Relaxed crystal structures

Cs3Fe2Cl7F2 (Cm), relaxed in r2SCAN+U+rVV10:
{"group": "Cm", "cell": {"a": 12.2, "b": 7.317, "c": 8.786, "beta": 87.65}, "sites": [["Cs", "2a", 0, 0, 0], ["Cs", "2a", 0.3342, 0, 0.6799], ["Cs", "2a", 0.6692, 0, 0.3383], ["Fe", "2a", 0.3463, 0, 0.1863], ["Fe", "2a", 0.6869, 0, 0.8049], ["F", "2a", 0.4294, 0, 0.0084], ["F", "2a", 0.2024, 0, 0.2476], ["Cl", "2a", 0.8428, 0, 0.6613], ["Cl", "4b", 0.2301, 0.2794, -0.0095], ["Cl", "4b", 0.4148, 0.2366, 0.3179], ["Cl", "4b", 0.5884, 0.225, 0.684]]}

K3Fe2Cl7F2 (Cm), relaxed in r2SCAN+U+rVV10:
{"group": "Cm", "cell": {"a": 10.993, "b": 6.968, "c": 8.217, "beta": 83.58}, "sites": [["K", "2a", 0, 0, 0], ["K", "2a", 0.3243, 0, 0.6377], ["K", "2a", 0.6952, 0, 0.3638], ["Fe", "2a", 0.3622, 0, 0.1844], ["Fe", "2a", 0.6549, 0, 0.8462], ["F", "2a", 0.5025, 0, 0.0054], ["F", "2a", 0.2285, 0, 0.3401], ["Cl", "2a", 0.834, 0, 0.6792], ["Cl", "4b", 0.2492, 0.2477, 0.024], ["Cl", "4b", 0.4542, 0.2459, 0.3136], ["Cl", "4b", 0.5768, 0.2408, 0.6983]]}

Cs3Fe2Cl7F2 (C2), relaxed in r2SCAN+U+rVV10:
{"group": "C2", "cell": {"a": 12.234, "b": 7.043, "c": 8.719, "beta": 89.64}, "sites": [["Cs", "2a", 0, 0, 0], ["Cs", "4c", 0.3459, 0.0331, 0.6557], ["Fe", "4c", 0.3375, -0.0044, 0.1839], ["Cl", "2a", 0, 0.5075, 0], ["Cl", "4c", 0.2451, 0.2949, 0.0006], ["Cl", "4c", 0.1787, 0.0275, 0.324], ["Cl", "4c", 0.4132, 0.7591, 0.3254], ["F", "4c", 0.4065, 0.1988, 0.274]]}

Cs2AgFeCl6 (Cm), relaxed in r2SCAN+U+rVV10:
{"group": "Cm", "cell": {"a": 12.483, "b": 7.123, "c": 12.817, "beta": 110.17}, "sites": [["Cs", "2a", 0, 0, 0], ["Cs", "2a", 0.1536, 0, 0.4891], ["Cs", "2a", 0.4174, 0, 0.2523], ["Cs", "2a", 0.5753, 0, 0.7442], ["Ag", "2a", 0.7061, 0, 0.112], ["Ag", "2a", 0.7843, 0, 0.3636], ["Fe", "2a", 0.2856, 0, 0.869], ["Fe", "2a", 0.8621, 0, 0.6257], ["Cl", "2a", 0.0857, 0, 0.7477], ["Cl", "2a", 0.4819, 0, 0.9814], ["Cl", "2a", 0.661, 0, 0.5167], ["Cl", "2a", 0.9218, 0, 0.2351], ["Cl", "4b", 0.163, 0.2464, 0.2453], ["Cl", "4b", 0.2466, 0.2368, 0.9792], ["Cl", "4b", 0.3287, 0.2457, 0.7505], ["Cl", "4b", 0.4051, 0.2634, 0.5096]]}

Cs2NaFeCl6 (R3m), relaxed in r2SCAN+U+rVV10:
{"group": "R3m", "cell": {"a": 7.211, "c": 36.913}, "sites": [["Cs", "3a", 0, 0, 0], ["Cs", "3a", 0, 0, 0.4278], ["Cs", "3a", 0, 0, 0.1688], ["Cs", "3a", 0, 0, 0.5761], ["Fe", "3a", 0, 0, 0.7063], ["Fe", "3a", 0, 0, 0.2916], ["Na", "3a", 0, 0, 0.7952], ["Na", "3a", 0, 0, 0.8775], ["Cl", "9b", 0.4998, 0.5002, -0.0007], ["Cl", "9b", 0.8226, 0.1774, 0.0735], ["Cl", "9b", 0.4961, 0.5039, 0.1692], ["Cl", "9b", 0.8442, 0.1558, 0.2584]]}

K3Fe2Cl9 (R3m), relaxed in r2SCAN+U+rVV10:
{"group": "R3m", "cell": {"a": 6.845, "c": 25.833}, "sites": [["K", "3a", 0, 0, 0], ["K", "3a", 0, 0, 0.2165], ["K", "3a", 0, 0, 0.4519], ["Fe", "3a", 0, 0, 0.6043], ["Fe", "3a", 0, 0, 0.7332], ["Cl", "9b", 0.1651, 0.8349, 0.5587], ["Cl", "9b", 0.1685, 0.8315, 0.7754], ["Cl", "9b", 0.174, 0.826, 0.3347]]}

K3Fe2Cl9 (C2), relaxed in r2SCAN+U+rVV10:
{"group": "C2", "cell": {"a": 11.823, "b": 6.819, "c": 9.423, "beta": 115.88}, "sites": [["K", "2a", 0, 0, 0], ["K", "4c", 0.2186, 0.9926, 0.6493], ["Fe", "4c", 0.3965, 0.9916, 0.186], ["Cl", "2a", 0, 0.5251, 0], ["Cl", "4c", 0.2555, 0.2961, 0.0268], ["Cl", "4c", 0.2725, 0.982, 0.3151], ["Cl", "4c", 0.5199, 0.7301, 0.3095], ["Cl", "4c", 0.5301, 0.232, 0.3319]]}
